Relaxed structures from a DFT study of these cases:
- bis(ethylbenzene)molybdenum adsorbed on a full inhibitor layer of trimethoxy(propyl)silane (bound by Si(nPr)(OMe)3 + H* → SiC5H13O2* + CH4O; 2.8 per nm²) on amorphous SiO2 with 4.1 OH per nm²
- the reaction [C5H13O2Si]* + Mo(PhEt)2 → [C5H13O2Si]Mo(PhEt)* + PhEt (Mo(PhEt)2 = bis(ethylbenzene)molybdenum) at a full inhibitor layer of trimethoxy(propyl)silane (bound by Si(nPr)(OMe)3 + H* → SiC5H13O2* + CH4O; 2.8 per nm²) on amorphous SiO2 with 4.1 OH per nm²
- the reaction O-H* + Mo(PhEt)2 → O-Mo(PhEt)(PhEt·H)* (Mo(PhEt)2 = bis(ethylbenzene)molybdenum) at a full inhibitor layer of trimethoxy(propyl)silane (bound by Si(nPr)(OMe)3 + H* → SiC5H13O2* + CH4O; 2.8 per nm²) on amorphous SiO2 with 4.1 OH per nm²
- bis(ethylbenzene)molybdenum adsorbed on a full inhibitor layer of trimethoxy(propyl)silane (bound by Si(nPr)(OMe)3 + H* → SiC5H13O2* + CH4O; 2.8 per nm²), less one molecule per cell, on amorphous SiO2 with 4.1 OH per nm²
- the reaction O-H* + Mo(PhEt)2 → O-Mo(PhEt)(PhEt·H)* (Mo(PhEt)2 = bis(ethylbenzene)molybdenum) at a full inhibitor layer of trimethoxy(propyl)silane (bound by Si(nPr)(OMe)3 + H* → SiC5H13O2* + CH4O; 2.8 per nm²), less one molecule per cell, on amorphous SiO2 with 4.1 OH per nm²
- the reaction [C5H13O2Si]* + Mo(PhEt)2 → [C5H13O2Si]Mo(PhEt)* + PhEt (Mo(PhEt)2 = bis(ethylbenzene)molybdenum) at a full inhibitor layer of trimethoxy(propyl)silane (bound by Si(nPr)(OMe)3 + H* → SiC5H13O2* + CH4O; 2.8 per nm²), less one molecule per cell, on amorphous SiO2 with 4.1 OH per nm²

They can include metastable forms and reference structures, such as a clean host or a free molecule. Learned potentials proposed many of the starting structures, and made any amorphous part.

A slab (C36H80MoO68Si33), relaxed in r2SCAN+rVV10 with the first 34 atoms held:
218
Lattice="12.0481 0 0 -0.1842 12.0409 0 0 0 32.5" pbc="T T F"
H 6.495 8.504 6
H 1.397 2.37 6.221
H 5.891 4.253 6.189
H 11.44 11.547 6.236
O 0.269 11.591 6.618
O 0.771 2.226 6.933
O 8.161 3.645 7.092
H 10.633 4.226 7.212
Si 6.606 3.958 7.436
Si 6.571 8.685 7.449
Si 0.771 0.764 7.654
O 7.192 10.182 7.744
H 2.94 4.14 7.884
Si 9.444 3.98 8.027
O 5.941 2.668 8.148
O 7.549 7.546 8.092
O 5.076 8.57 8.086
O 2.237 0.405 8.21
O 6.488 5.182 8.481
O 9.145 0.083 8.704
O 11.695 0.874 8.784
O 9.067 5.368 8.81
O 3.884 10.753 8.875
O 9.703 2.679 8.951
Si 7.654 6.183 8.968
Si 7.948 10.878 9.001
Si 3.326 0.06 9.347
Si 10.2 1.178 9.301
Si 4.285 9.267 9.312
O 8.806 9.659 9.647
O 2.968 8.441 9.835
O 6.863 11.426 10.101
O 5.329 9.28 10.562
O 2.308 11.819 10.685
Si 3.011 4.318 9.325
O 3.029 5.91 9.471
Si 5.349 2.518 9.646
O 4.469 1.163 9.661
O 4.365 3.74 9.995
O 1.776 3.645 10.13
O 7.415 6.412 10.582
Si 2.839 7.031 10.591
O 6.579 2.647 10.693
O 10.348 1.109 10.903
Si 9.197 9.489 11.219
O 1.394 6.77 11.299
O 10.661 10.107 11.427
O 11.768 3.287 11.599
O 4.117 7.046 11.607
Si 1.341 3.36 11.666
Si 7.117 11.498 11.703
O 9.073 3.206 11.759
O 9.045 7.986 11.774
Si 10.484 2.368 11.913
Si 7.612 2.474 11.913
Si 4.987 8.402 11.918
O 7.934 0.898 12.032
Si 1.996 0.355 12.103
Si 7.726 7.063 12.061
O 8.174 10.369 12.098
O 2.042 1.983 12.175
O 0.275 11.99 12.306
O 6.416 7.947 12.509
O 1.794 4.599 12.64
Si 11.385 10.75 12.72
O 5.872 11.295 12.708
Si 1.228 6.13 12.797
O 4.01 9.3 12.843
O 0.31 9.534 13.169
O 2.728 11.683 13.223
O 7.005 2.928 13.334
O 8.028 6.106 13.327
O 10.667 1.877 13.426
H 4.558 4.489 13.487
H 9.392 3.989 13.6
O 11.851 6.003 13.566
O 1.952 7.303 13.68
O 10.283 11.352 13.768
Si 3.365 10.35 13.89
Si 1.139 8.634 14.219
Si 5.884 11.417 14.345
Si 10.098 0.762 14.45
O 9.298 4.169 14.541
C 4.647 4.947 14.472
H 5.655 5.35 14.594
H 3.922 5.761 14.554
O 6.02 0.933 14.707
Si 7.181 2.057 14.705
O 8.56 1.195 14.759
Si 8.663 5.658 14.81
O 2.287 9.581 14.811
O 4.5 10.825 14.905
H 1.817 1.911 14.967
H 0.409 3.014 14.953
Si 11.495 6.578 15.079
O 9.91 6.665 15.139
H 6.174 7.919 15.129
O 7.066 10.595 15.052
H 9.71 9.418 15.154
O 0.047 8.091 15.253
C 1.269 2.672 15.536
O 4.348 3.965 15.472
H 4.46 8.099 15.575
H 1.94 3.512 15.709
O 10.803 0.821 15.875
O 6.806 2.979 15.962
C 5.47 7.963 15.965
O 7.712 5.618 16.077
H 2.924 0.024 16.197
C 9.627 9.441 16.239
O 0.226 5.79 16.272
O 0.741 11.559 16.43
H 5.537 7.012 16.493
Si 5.378 3.446 16.613
H 2.425 7.996 16.584
O 8.355 8.961 16.647
Si 7.081 9.956 16.584
H 9.801 10.468 16.583
H 9.299 2.724 16.689
H 10.38 8.792 16.665
O 0.842 2.163 16.801
Si -0.007 0.778 16.917
O 5.769 9.036 16.861
C 2.087 11.557 16.908
H 4.744 1.165 17.021
H 2.429 10.53 17.019
H 3.15 6.508 17.088
H 10.95 4.469 17.312
H 3.421 2.229 17.387
C 2.467 7.296 17.421
C 4.498 2.096 17.547
H 7.938 12.038 17.486
O 5.782 4.707 17.622
C 9.269 3.149 17.684
Si 0.811 6.505 17.66
H 0.448 9.496 17.734
C 7.173 11.325 17.825
H 6.227 11.881 17.829
H 2.356 0.025 17.869
C 10.132 4.233 17.97
Mo 8.057 4.999 18.045
H 7.45 2.108 18.204
H 1.868 3.723 18.18
H 7.27 7.038 18.228
O 11.755 7.597 18.158
H 3.814 4.784 18.306
C 8.151 2.871 18.502
H 4.788 6.251 18.516
H 4.117 8.205 18.483
C -0.064 8.946 18.527
H 10.436 11.803 18.55
C 11.357 0.575 18.621
C 4.807 5.167 18.553
H 9.602 7.612 18.566
C 3.046 8.047 18.645
H 2.625 9.055 18.661
H 11.014 9.417 18.693
H 10.77 1.473 18.849
O 0.864 5.421 18.855
C 4.784 1.931 19.048
C 1.326 4.106 19.045
H 4.301 11.814 19.134
H 5.859 1.915 19.224
H 0.47 3.447 19.214
C 9.972 4.876 19.228
C 7.697 6.852 19.245
H 8.457 10.254 19.17
C 7.518 10.809 19.226
C 8.924 7.603 19.406
H 10.638 5.678 19.509
H 0.51 9.007 19.456
H 6.774 10.068 19.541
H 0.707 11.45 19.539
H 4.409 2.8 19.592
H 5.081 4.843 19.557
H 3.088 0.717 19.659
C 4.178 0.677 19.668
C 0.27 0.28 19.775
C 8.012 3.52 19.771
H 0.959 1.122 19.899
H 1.974 4.084 19.927
H 8.568 0.6 20.007
C 2.811 7.419 20.017
H 5.745 7.497 19.952
H 3.195 6.4 20.085
C 9.009 4.421 20.174
H 1.749 7.362 20.265
C 7.642 11.89 20.29
C 6.661 7.041 20.357
H 6.877 0.364 20.451
H 7.225 3.228 20.456
C 9.269 8.218 20.563
H 4.49 0.568 20.71
H 6.322 6.067 20.742
H 10.247 8.675 20.666
H 3.303 8.01 20.792
H 10.713 11.224 20.986
C 11.579 0.033 21.084
H 4.9 9.449 21.2
H 7.952 11.455 21.244
H 10.976 0.903 21.356
C 7.081 7.857 21.549
C 9.011 4.958 21.572
H 9.379 5.982 21.586
C 8.324 8.356 21.644
H 0.035 11.866 21.905
H 10.931 4.061 22.047
H 7.998 4.966 21.983
C 5.27 9.453 22.228
H 5.941 10.307 22.327
C 9.914 4.081 22.446
H 9.549 3.052 22.478
H 8.609 8.927 22.524
H 5.297 7.322 22.595
C 6.013 8.151 22.559
H 4.416 9.604 22.893
H 9.957 4.462 23.468
H 6.453 8.236 23.556

A slab (C20H60O68Si33), relaxed in r2SCAN+rVV10 with the first 34 atoms held:
181
Lattice="12.0481 0 0 -0.1842 12.0409 0 0 0 30" pbc="T T F"
H 6.495 8.504 6
H 1.397 2.37 6.221
H 5.891 4.253 6.189
H 11.44 11.547 6.236
O 0.269 11.591 6.618
O 0.771 2.226 6.933
O 8.161 3.645 7.092
H 10.633 4.226 7.212
Si 6.606 3.958 7.436
Si 6.571 8.685 7.449
Si 0.771 0.764 7.654
O 7.192 10.182 7.744
H 2.94 4.14 7.884
Si 9.444 3.98 8.027
O 5.941 2.668 8.148
O 7.549 7.546 8.092
O 5.076 8.57 8.086
O 2.237 0.405 8.21
O 6.488 5.182 8.481
O 9.145 0.083 8.704
O 11.695 0.874 8.784
O 9.067 5.368 8.81
O 3.884 10.753 8.875
O 9.703 2.679 8.951
Si 7.654 6.183 8.968
Si 7.948 10.878 9.001
Si 3.326 0.06 9.346
Si 10.2 1.178 9.301
Si 4.285 9.267 9.312
O 8.806 9.659 9.647
O 2.968 8.441 9.835
O 6.863 11.426 10.101
O 5.329 9.28 10.562
O 2.308 11.819 10.685
Si 3.021 4.304 9.33
O 3.032 5.897 9.473
O 4.473 1.161 9.663
Si 5.364 2.512 9.662
O 4.383 3.741 9.994
O 1.802 3.611 10.146
O 7.317 6.462 10.52
Si 2.852 7.026 10.585
O 6.553 2.623 10.773
O 10.342 1.087 10.902
Si 9.199 9.479 11.216
O 1.407 6.781 11.286
O 10.666 10.059 11.48
O 11.745 3.268 11.554
O 4.129 7.044 11.601
Si 1.315 3.329 11.667
O 9.031 7.963 11.723
Si 7.109 11.473 11.717
O 9.057 3.166 11.819
Si 10.479 2.339 11.917
Si 4.987 8.402 11.921
Si 7.599 2.427 11.992
Si 7.688 7.08 11.965
Si 1.992 0.309 12.121
O 7.949 0.858 12.053
O 8.164 10.339 12.1
O 1.984 1.941 12.208
O 0.301 11.863 12.348
O 6.42 7.958 12.518
O 1.729 4.581 12.644
Si 1.18 6.121 12.76
Si 11.39 10.653 12.796
O 5.891 11.289 12.773
O 4.011 9.275 12.871
O 8.011 5.943 13.039
O 2.737 11.637 13.239
O 0.221 9.397 13.31
O 10.727 1.846 13.419
O 11.733 6.083 13.386
O 7.057 2.806 13.467
H 9.365 3.865 13.665
O 1.93 7.215 13.719
Si 3.344 10.302 13.93
O 10.331 11.299 13.858
Si 1.108 8.51 14.33
Si 5.912 11.345 14.419
Si 10.255 0.745 14.508
H 5.23 4.793 14.542
O 9.238 4.194 14.562
Si 8.557 5.67 14.552
H 4.38 3.238 14.695
O 2.259 9.517 14.845
O 6.167 0.83 14.895
O 8.717 1.114 14.864
Si 7.328 1.963 14.856
Si 11.311 6.48 14.938
O 9.727 6.753 14.913
H 4.333 7.705 14.926
O 4.488 10.786 14.947
H 3.506 4.75 14.998
C 4.47 4.249 15.107
O 7.052 10.422 15.09
H 1.546 2.179 15.276
O 0.064 7.851 15.371
O 7.382 5.718 15.637
H 2.558 0.774 15.705
O 11.136 0.902 15.828
H 6.977 6.601 15.798
H 9.9 9.812 15.765
O 11.79 5.312 15.937
C 4.733 7.721 15.941
O 6.126 8.014 15.906
C 2.113 1.701 16.083
O 7.111 2.88 16.143
H 2.915 2.371 16.392
H 4.604 6.733 16.379
Si 6.925 9.374 16.356
O 4.796 4.227 16.492
H 4.182 8.459 16.529
O 8.378 8.774 16.725
C 9.595 9.512 16.767
O 0.283 10.977 16.769
H 9.625 2.892 16.909
Si 12.038 0.468 17.113
H 2.266 6.707 17.091
O 1.282 1.458 17.213
Si 5.968 3.354 17.224
H 10.366 8.867 17.185
H 2.274 10.597 17.232
H 4.863 1.167 17.332
H 9.129 4.517 17.395
H 1.145 9.235 17.398
H 9.491 10.404 17.395
H 1.916 4.178 17.546
C 1.268 10.307 17.549
Si 11.811 5.182 17.577
H 5.139 10.583 17.562
C 9.648 3.613 17.724
C 6.116 10.162 17.826
O 11.041 6.558 18.04
C 5.255 1.872 18.076
O 11.002 3.875 18.096
H 3.444 5.902 18.104
H 5.813 6.131 18.082
C 2.4 6.224 18.068
H 6.728 11.02 18.135
C 1.502 4.985 18.161
H 7.58 6.069 18.171
H 9.987 0.564 18.363
O 6.618 4.248 18.41
H 6.067 1.343 18.593
H 3.353 2.776 18.561
H 9.12 3.212 18.589
C 6.658 5.651 18.58
H 1.161 10.521 18.616
C 11.041 0.621 18.668
H 5.363 8.324 18.681
H 11.181 1.644 19.034
C 5.975 9.176 18.995
H 3.164 0.328 19.089
C 4.158 2.248 19.08
H 9.545 7.455 19.098
H 2.805 8.101 19.091
H 1.499 4.595 19.185
C 2.144 7.234 19.178
H 1.114 7.597 19.155
H 6.958 8.761 19.241
C 10.358 6.745 19.267
H 11.028 10.636 19.419
H 9.935 5.807 19.639
H 6.605 5.867 19.65
C 3.57 1.046 19.806
H 4.566 2.956 19.809
C 11.101 11.66 19.8
H 11.032 7.153 20.027
H 4.356 10.191 20.013
H 2.32 6.781 20.157
C 5.353 9.804 20.234
H 0.072 11.774 20.183
H 4.332 0.537 20.401
H 2.758 1.342 20.475
H 5.957 10.641 20.593
H 9.085 11.691 20.593
C 10.11 11.841 20.944
H 5.261 9.081 21.046
H 10.357 0.809 21.356
H 10.295 11.133 21.754

A slab (C28H70MoO68Si33), relaxed in r2SCAN+rVV10 with the first 34 atoms held:
200
Lattice="12.0481 0 0 -0.1842 12.0409 0 0 0 32.5" pbc="T T F"
H 6.495 8.504 6
H 1.397 2.37 6.221
H 5.891 4.253 6.189
H 11.44 11.547 6.236
O 0.269 11.591 6.618
O 0.771 2.226 6.933
O 8.161 3.645 7.092
H 10.633 4.226 7.212
Si 6.606 3.958 7.436
Si 6.571 8.685 7.449
Si 0.771 0.764 7.654
O 7.192 10.182 7.744
H 2.94 4.14 7.884
Si 9.444 3.98 8.027
O 5.941 2.668 8.148
O 7.549 7.546 8.092
O 5.076 8.57 8.086
O 2.237 0.405 8.21
O 6.488 5.182 8.481
O 9.145 0.083 8.704
O 11.695 0.874 8.784
O 9.067 5.368 8.81
O 3.884 10.753 8.875
O 9.703 2.679 8.951
Si 7.654 6.183 8.968
Si 7.948 10.878 9.001
Si 3.326 0.06 9.347
Si 10.2 1.178 9.301
Si 4.285 9.267 9.312
O 8.806 9.659 9.647
O 2.968 8.441 9.835
O 6.863 11.426 10.101
O 5.329 9.28 10.562
O 2.308 11.819 10.685
Si 3.017 4.302 9.331
O 3.015 5.896 9.48
O 4.472 1.163 9.663
Si 5.363 2.514 9.662
O 4.383 3.744 9.992
O 1.801 3.598 10.144
O 7.31 6.464 10.518
Si 2.844 7.028 10.59
O 6.552 2.624 10.775
O 10.345 1.091 10.902
Si 9.204 9.477 11.214
O 1.404 6.783 11.305
O 10.678 10.038 11.482
O 11.746 3.271 11.563
O 4.127 7.043 11.6
Si 1.318 3.323 11.667
O 9.027 7.962 11.717
Si 7.117 11.477 11.715
O 9.059 3.169 11.824
Si 10.482 2.339 11.923
Si 4.982 8.403 11.919
O 7.96 0.861 12.047
Si 7.6 2.427 11.993
Si 7.681 7.087 11.96
Si 1.992 0.301 12.125
O 8.173 10.343 12.096
O 1.98 1.933 12.21
O 0.303 11.847 12.349
O 6.416 7.964 12.52
O 1.747 4.573 12.639
Si 1.192 6.11 12.779
Si 11.396 10.636 12.801
O 5.9 11.305 12.771
O 4.006 9.281 12.859
O 8.002 5.953 13.036
O 2.735 11.637 13.249
O 0.226 9.387 13.334
O 10.729 1.833 13.42
O 11.761 6.046 13.439
O 7.055 2.8 13.469
H 9.321 3.895 13.619
O 1.946 7.204 13.731
O 10.321 11.285 13.845
Si 3.349 10.301 13.932
Si 1.125 8.497 14.347
Si 5.928 11.348 14.416
Si 10.248 0.728 14.502
H 4.453 3.435 14.543
O 9.246 4.218 14.525
H 5.431 4.922 14.468
Si 8.574 5.697 14.541
H 3.689 5.009 14.835
O 2.285 9.496 14.849
O 6.166 0.83 14.918
O 8.714 1.117 14.861
Si 7.326 1.963 14.862
O 9.739 6.783 14.896
O 4.507 10.778 14.933
C 4.602 4.429 14.977
Si 11.318 6.478 14.977
H 4.47 7.727 14.982
H 1.153 3.016 15.138
O 7.081 10.426 15.068
H 2.295 1.653 15.298
O 0.087 7.843 15.396
O 7.409 5.753 15.64
O 11.112 0.846 15.83
C 1.83 2.497 15.823
H 7.041 6.645 15.844
H 9.936 9.901 15.8
O 11.733 5.327 16.024
C 4.804 7.803 16.019
O 7.103 2.898 16.143
H 2.614 3.185 16.142
O 6.205 8.065 16.057
O 4.85 4.35 16.379
Si 6.975 9.474 16.414
H 4.62 6.849 16.514
H 4.238 8.591 16.518
O 0.909 11.478 16.57
H 9.881 2.917 16.66
O 8.43 8.916 16.833
C 9.661 9.627 16.819
H 2.924 11.929 16.828
H 2.361 6.29 16.915
Si 0.189 0.739 17
O 1.129 2.071 16.986
H 2.449 10.244 17.111
Si 5.979 3.489 17.172
H 10.429 8.968 17.222
C 2.148 11.28 17.248
H 9.056 4.357 17.264
H 9.597 10.532 17.434
H 5.138 10.754 17.372
C 9.667 3.5 17.555
H 4.781 1.367 17.716
Si 11.656 5.255 17.671
C 6.097 10.391 17.762
C 2.289 6.269 18.01
H 6.194 6.396 17.99
O 10.774 6.599 18.011
H 6.668 11.297 18.008
H 7.919 6.005 18.148
H 1.007 8.028 18.089
O 10.889 3.914 18.168
H 1.661 4.19 18.185
C 5.243 2.19 18.283
H 9.099 2.903 18.271
H 2.726 8.376 18.305
H 2.066 11.485 18.318
H 10.353 0.493 18.443
O 6.61 4.408 18.385
C 1.288 5.19 18.434
H 3.288 5.994 18.367
C 6.922 5.794 18.532
C 1.936 7.657 18.53
C 11.428 0.554 18.656
H 3.743 3.688 18.736
H 5.423 8.596 18.783
H 6.013 1.495 18.882
H 11.781 10.498 18.852
H 2.473 1.613 18.982
C 5.853 9.572 19.037
H 11.553 1.482 19.224
C 4.221 2.839 19.233
H 9.627 7.771 19.223
C 10.353 6.962 19.317
H 1.172 5.193 19.525
H 6.811 9.361 19.523
C 11.659 11.376 19.497
H 6.872 6.016 19.597
H 1.813 7.644 19.617
H 3.927 10.41 19.563
C 3.164 1.891 19.778
H 9.878 6.12 19.831
H 11.198 7.314 19.918
H 0.593 11.559 19.945
C 4.922 10.295 20.003
Mo 6.629 2.86 20.094
H 3.629 0.992 20.186
H 9.205 1.309 20.15
H 4.697 3.331 20.15
H 9.674 10.834 20.178
H 5.3 11.296 20.224
H 9.474 3.775 20.382
H 2.585 2.363 20.575
C 10.66 11.052 20.601
C 8.504 1.869 20.752
C 8.652 3.274 20.88
H 4.81 9.754 20.944
H 7.261 0.141 21.214
H 10.976 10.182 21.18
H 10.539 11.891 21.288
C 7.396 1.208 21.36
C 7.71 4.013 21.655
H 7.79 5.091 21.73
C 6.419 1.935 22.096
H 5.003 0.346 22.228
C 6.603 3.346 22.24
C 5.282 1.244 22.789
H 4.403 1.899 22.787
H 5.85 3.924 22.767
H 6.487 0.183 24.247
C 5.629 0.858 24.228
H 4.792 0.362 24.722
H 5.893 1.742 24.811

A slab (C31H68MoO66Si32), relaxed in r2SCAN+rVV10 with the first 34 atoms held:
198
Lattice="12.0481 0 0 -0.1842 12.0409 0 0 0 32.5" pbc="T T F"
H 6.495 8.504 6
H 1.397 2.37 6.221
H 5.891 4.253 6.189
H 11.44 11.547 6.236
O 0.269 11.591 6.618
O 0.771 2.226 6.933
O 8.161 3.645 7.092
H 10.633 4.226 7.212
Si 6.606 3.958 7.436
Si 6.571 8.685 7.449
Si 0.771 0.764 7.654
O 7.192 10.182 7.744
H 2.94 4.14 7.884
Si 9.444 3.98 8.027
O 5.941 2.668 8.148
O 7.549 7.546 8.092
O 5.076 8.57 8.086
O 2.237 0.405 8.21
O 6.488 5.182 8.481
O 9.145 0.083 8.704
O 11.695 0.874 8.784
O 9.067 5.368 8.81
O 3.884 10.753 8.875
O 9.703 2.679 8.951
Si 7.654 6.183 8.968
Si 7.948 10.878 9.001
Si 3.326 0.06 9.347
Si 10.2 1.178 9.301
Si 4.285 9.267 9.312
O 8.806 9.659 9.647
O 2.968 8.441 9.835
O 6.863 11.426 10.101
O 5.329 9.28 10.562
O 2.308 11.819 10.685
Si 3.021 4.305 9.33
O 3.03 5.899 9.481
O 4.474 1.161 9.663
Si 5.364 2.512 9.662
O 4.383 3.741 9.992
O 1.799 3.611 10.138
O 7.31 6.462 10.521
Si 2.847 7.029 10.591
O 6.557 2.627 10.768
O 10.344 1.087 10.9
Si 9.199 9.473 11.216
O 1.404 6.784 11.298
O 11.742 3.273 11.546
O 10.672 10.032 11.485
O 4.121 7.055 11.61
Si 1.313 3.33 11.659
O 9.019 7.958 11.726
Si 7.112 11.472 11.721
O 9.061 3.161 11.834
Si 10.488 2.333 11.919
Si 4.973 8.417 11.924
O 7.962 0.855 12.027
Si 7.597 2.417 11.99
Si 7.667 7.09 11.964
Si 1.984 0.311 12.116
O 8.17 10.338 12.101
O 1.978 1.941 12.197
O 0.29 11.864 12.309
O 6.409 7.975 12.52
O 1.732 4.575 12.638
Si 1.188 6.114 12.771
Si 11.413 10.641 12.785
O 5.912 11.303 12.801
O 4.005 9.301 12.868
O 7.961 5.959 13.057
O 2.705 11.638 13.25
O 0.276 9.402 13.286
O 10.76 1.828 13.412
O 11.744 6.07 13.409
O 7.045 2.776 13.464
H 9.335 3.864 13.568
O 1.944 7.201 13.729
Si 3.334 10.315 13.941
O 10.374 11.281 13.867
Si 1.133 8.506 14.328
Si 10.274 0.729 14.499
O 9.305 4.205 14.472
Si 8.594 5.659 14.521
Si 5.919 11.329 14.451
H 4.892 7.501 14.7
O 8.725 1.069 14.805
Si 7.346 1.942 14.858
H 1.104 2.607 14.898
Si 11.31 6.499 14.946
O 9.719 6.775 14.89
O 2.283 9.497 14.866
O 6.211 0.796 14.976
O 4.471 10.813 14.951
O 7.001 10.326 15.107
H 2.513 1.58 15.292
O 0.059 7.875 15.353
H 9.591 9.266 15.364
C 1.856 2.377 15.659
O 7.475 5.588 15.686
H 2.457 3.271 15.832
C 4.986 7.578 15.784
O 11.1 0.909 15.851
H 7.235 3.853 16.04
O 11.745 5.36 15.998
H 7.107 6.454 15.991
O 7.177 2.885 16.14
O 6.333 7.908 16.135
H 4.747 6.612 16.229
H 4.281 8.323 16.157
C 9.624 9.498 16.427
Si 6.907 9.422 16.486
H 9.84 10.56 16.55
O 0.695 11.372 16.71
O 1.238 2.013 16.887
H 10.41 8.911 16.894
Si 0.178 0.783 17.02
H 9.755 2.951 16.989
H 2.311 6.776 16.97
O 8.391 9.17 17.065
H 2.721 11.334 17.172
H 9.141 4.578 17.344
H 9.118 0.26 17.391
H 1.831 9.816 17.403
H 4.777 10.08 17.486
C 1.774 10.9 17.508
Si 11.715 5.387 17.645
C 9.668 3.715 17.762
C 5.827 10.2 17.775
H 5.997 11.285 17.792
H 4.17 2.674 17.899
O 10.833 6.74 17.935
C 2.117 6.743 18.049
H 1.92 4.573 18.073
O 10.966 4.077 18.239
H 1.483 7.612 18.261
H 6.864 3.619 18.361
C 1.353 5.457 18.385
C 9.076 0.183 18.479
H 3.552 1.194 18.63
H 9.088 3.339 18.603
H 4.087 6.017 18.619
H 3.96 7.779 18.557
H 1.633 11.141 18.567
C 11.537 0.859 18.735
H 8.162 11.454 18.732
H 8.696 1.139 18.846
C 3.891 2.208 18.847
H 7.728 5.935 18.778
C 3.424 6.863 18.818
H 10.551 10.882 18.777
H 11.207 1.885 18.919
H 9.701 7.989 19.082
H 5.938 8.517 19.128
C 10.25 11.889 19.087
C 6.527 4.181 19.225
C 10.405 7.166 19.221
C 6.045 9.605 19.173
H 3.045 2.762 19.259
H 0.348 0.72 19.404
H 5.889 1.603 19.385
H 1.244 5.365 19.474
C 7.015 5.488 19.462
H 7.076 9.786 19.494
C 5.075 2.197 19.814
H 9.898 6.359 19.761
H 11.253 7.52 19.818
H 3.244 6.88 19.895
H 4.04 9.962 19.914
C 5.593 3.575 20.108
C 5.075 10.171 20.201
H 10.142 11.842 20.176
H 5.183 11.255 20.283
H 9.51 2.096 20.556
C 6.575 6.209 20.6
H 4.788 1.712 20.752
H 10.454 4.369 20.847
H 6.965 7.2 20.802
H 7.584 0.591 20.974
C 5.14 4.318 21.23
H 5.239 9.738 21.191
Mo 7.407 4.227 21.342
C 9.142 2.727 21.356
C 9.686 4.021 21.528
C 5.628 5.626 21.48
H 4.432 3.867 21.917
C 7.579 0.847 22.038
C 8.121 2.237 22.211
H 6.533 0.827 22.361
H 5.29 6.172 22.354
H 9.239 11.838 22.5
C 9.217 4.848 22.579
H 9.619 5.846 22.71
H 7.786 10.845 22.671
C 8.196 11.846 22.821
C 7.674 3.069 23.273
C 8.218 4.364 23.459
H 8.365 0.023 23.891
H 6.889 2.715 23.933
H 7.853 4.993 24.263
